Relaxed surfaces of Rb6Sn2O7 (P21)

Miller indices refer to the conventional cell with roughly a = 7.0 Å, b = 9.8 Å, c = 9.9 Å, beta = 92.2°. A slab's termination, or an adsorbate's site, needn't be the most stable one. Unless it was free, the lattice is the bulk crystal's, which may come from another functional.

A (101) slab (28 O, 24 Rb and 8 Sn atoms), relaxed in r2SCAN:
60
Lattice="9.8236 0 0 0 12.3673 0 0 0 25.6696" pbc="T T F"
O 5.519 7.111 8.132
Rb 2.999 7.953 8.065
Rb 6.46 11.457 8.051
Rb 8.023 5.198 8.286
O 9.113 0.394 8.4
Rb 2.054 1.236 8.397
Rb 0.306 10.37 8.761
O 3.669 11.26 8.781
Rb 4.669 4.543 8.934
O 6.761 2.717 9.064
O 2.011 5.737 9.201
O 9.735 3.321 9.377
O 7.784 9.291 9.351
Sn 8.413 1.792 9.55
Sn 6.375 7.976 9.644
Sn 1.375 4.287 10.343
O 2.768 2.931 10.609
Sn 3.626 10.453 10.556
O 6.955 6.519 10.82
O 5.06 9.027 10.774
O 2.01 9.366 10.776
Rb 5.163 1.738 11.229
Rb 9.61 7.72 11.166
O 8.311 1.189 11.413
Rb 3.274 6.918 11.56
Rb 7.211 10.801 11.893
Rb 7.83 4.235 12.042
O 0.755 5.058 12.029
O 3.916 11.659 12.059
Rb 1.398 0.801 12.202
Rb 6.31 7.336 13.467
O 5.666 3.078 13.641
Rb 2.919 3.901 13.628
O 8.828 8.844 13.611
Rb 2.299 9.703 13.776
Rb 8.186 1.218 14.11
O 3.399 6.947 14.256
Rb 0.251 6.398 14.44
Rb 4.698 0.416 14.504
O 2.043 1.617 14.85
O 6.922 11.137 14.893
O 0.148 11.476 14.895
O 7.68 5.205 15.061
Sn 8.538 10.051 15.113
Sn 6.287 3.849 15.326
Sn 1.463 0.16 16.026
Sn 3.501 6.344 16.12
O 4.824 4.815 16.292
O 2.872 11.212 16.319
O 6.923 2.4 16.468
O 1.849 5.419 16.606
Rb 9.581 3.593 16.735
O 8.581 9.243 16.889
Rb 5.218 10.133 16.908
Rb 6.966 6.9 17.273
O 4.201 7.742 17.269
Rb 3.111 2.938 17.384
O 0.607 1.025 17.538
Rb 7.911 0.183 17.604
Rb 1.549 9.047 17.618

A (110) slab (28 O, 24 Rb and 8 Sn atoms), relaxed in r2SCAN with the first 23 atoms held:
60
Lattice="9.9471 0 0 -0.27 12.0442 0 0 0 27.0786" pbc="T T F"
O 6.051 9.446 11.513
Sn 0.908 0.12 11.666
Rb 1.146 3.853 11.712
O 1.473 10.402 11.683
Rb 7.562 2.221 11.806
Rb 2.277 7.863 12.163
Rb 4.196 11.623 12.336
O 7.394 5.084 12.676
Rb 7.721 10.905 13.163
O 0.415 0.753 13.445
O 2.816 4.929 13.634
Rb 6.303 7.594 13.812
O 6.319 1.075 13.999
Rb 9.718 6.185 14.257
Rb 2.564 2.146 14.622
Rb 1.305 10.276 14.673
Rb 6.59 3.792 14.913
O 2.548 7.828 15.03
Sn 3.212 6 15.219
O 8.452 8.245 15.516
O 3.551 11.707 15.497
Sn 5.655 0.292 15.661
O 6.479 10.634 15.707
O 2.651 0.707 8.316
O 5.432 9.382 8.485
Rb 0.183 2.095 8.574
Rb 5.959 4.389 8.571
Rb 2.811 10.194 8.741
Rb 1.816 6.071 9.001
Rb 6.533 11.725 9.182
O 2.903 3.772 9.42
Sn 3.435 1.9 9.611
O 8.566 4.091 9.841
O 7.042 6.848 9.893
Sn 5.552 8.232 10.032
O 5.333 1.853 10.07
O 3.983 7.097 10.255
Rb 8.99 9.155 10.34
O 9.287 0.149 10.487
Sn 8.244 5.652 10.978
O -0.033 6.64 11.242
O 2.42 1.418 11.322
Rb 4.642 4.709 11.646
Rb 9.028 1.183 15.63
O 9.176 3.953 15.736
O 5.005 5.878 15.972
O 2.051 5.344 16.752
Sn 7.936 9.679 16.77
Rb 4.508 8.958 16.854
O 9.521 10.795 17.031
O 6.002 1.592 17.096
Sn 0.523 4.086 17.184
O 1.459 2.379 17.4
Rb 0.642 7.645 17.524
Rb 7.276 6.232 17.577
Rb 4.036 3.537 17.805
Rb 1.845 11.966 17.817
O 6.961 8.842 18.205
O 9.471 4.816 18.673
Rb 8.094 2.236 18.776

A (11-1) slab (42 O, 36 Rb and 12 Sn atoms), relaxed in r2SCAN with the first 30 atoms held:
90
Lattice="11.925 0 0 3.853 11.4145 0 0 0 29.878" pbc="T T F"
Rb 12.936 7.799 12.973
O 11.276 10.29 12.953
Rb 2.062 3.142 13.234
O 3.813 8.387 13.461
O 4.838 2.841 13.619
Rb 6.99 7.445 13.623
Rb 10.025 4.859 13.831
O 10.002 7.565 13.791
O 8.105 10.18 13.984
Rb 7.536 1.494 14.055
Rb 5.387 10.716 14.084
Sn 9.912 9.474 14.177
O 7.307 4.689 14.349
O 4.136 5.646 14.749
O 10.171 1.7 14.864
Sn 5.5 4.18 14.875
Sn 3.802 7.581 15.24
O 1.465 1.637 15.661
Rb 4.164 0.994 15.93
Rb 13.35 10.413 15.876
Sn 11.611 2.336 16.023
O 13.947 7.561 16.028
O 10.575 9.931 15.955
O 11.6 4.284 16.172
O 5.241 8.291 16.356
Rb 11.248 7.016 16.462
O 5.41 3.599 16.734
Rb 8.422 3.689 16.92
Rb 2.477 4.429 16.923
Rb 7.876 8.9 16.925
Rb 8.928 5.306 7.553
O 7.445 7.456 8.203
Rb 7.513 10.147 8.362
Rb 3.215 4.301 8.543
Rb 10.431 0.536 8.607
O 6.299 4.532 8.781
Rb 6.101 1.821 8.87
O 11.234 5.778 8.892
O 4.862 11.161 8.888
O 4.142 6.878 9.142
Rb 13.375 7.53 9.066
Sn 6.064 6.462 9.171
O 3.511 1.725 9.437
O 12.336 2.758 9.398
Sn 1.677 1.264 9.9
O 9.931 10.271 9.989
Sn 11.771 4.507 10.269
Rb 9.36 7.531 10.514
O 13.263 9.95 10.499
Rb 4.228 9.264 10.783
Sn 11.539 10.739 10.973
O 7.813 1.27 11.107
O 6.574 6.756 11.071
O 13.31 5.255 11.243
Rb 7.497 4.011 11.394
O 10.26 3.992 11.371
O 1.492 0.858 11.815
Rb 4.533 0.647 11.878
Rb 4.006 5.805 11.868
Rb 10.567 1.334 12.048
Rb 4.867 10.78 17.749
O 11.298 1.866 18.011
Rb 6.024 6.103 18.015
O 3.616 0.048 18.507
O 8.783 5.832 18.619
Rb 10.897 10.417 18.604
Rb 13.915 7.883 18.785
O 13.898 10.533 18.849
Rb 11.403 4.519 18.978
Rb 5.36 2.312 19.147
O 8.157 1.784 19.177
Sn 9.96 1.027 19.255
O 11.274 7.637 19.463
O 8.081 8.652 19.695
Sn 9.419 7.18 19.89
O 2.156 4.59 19.982
Sn 7.738 10.585 20.235
Rb 1.441 1.796 20.528
O 5.403 5.077 20.642
Rb 8.059 4.149 20.877
O 9.344 11.34 21.011
O 10.629 1.341 21.065
Sn 3.545 5.414 21.066
O 6.031 10.439 21.161
O 3.115 7.249 21.527
Rb 3.44 10.053 21.484
O 9.308 6.463 21.698
Rb 7.781 0.614 21.868
Rb 6.491 7.645 21.887
Rb 12.107 6.781 21.991
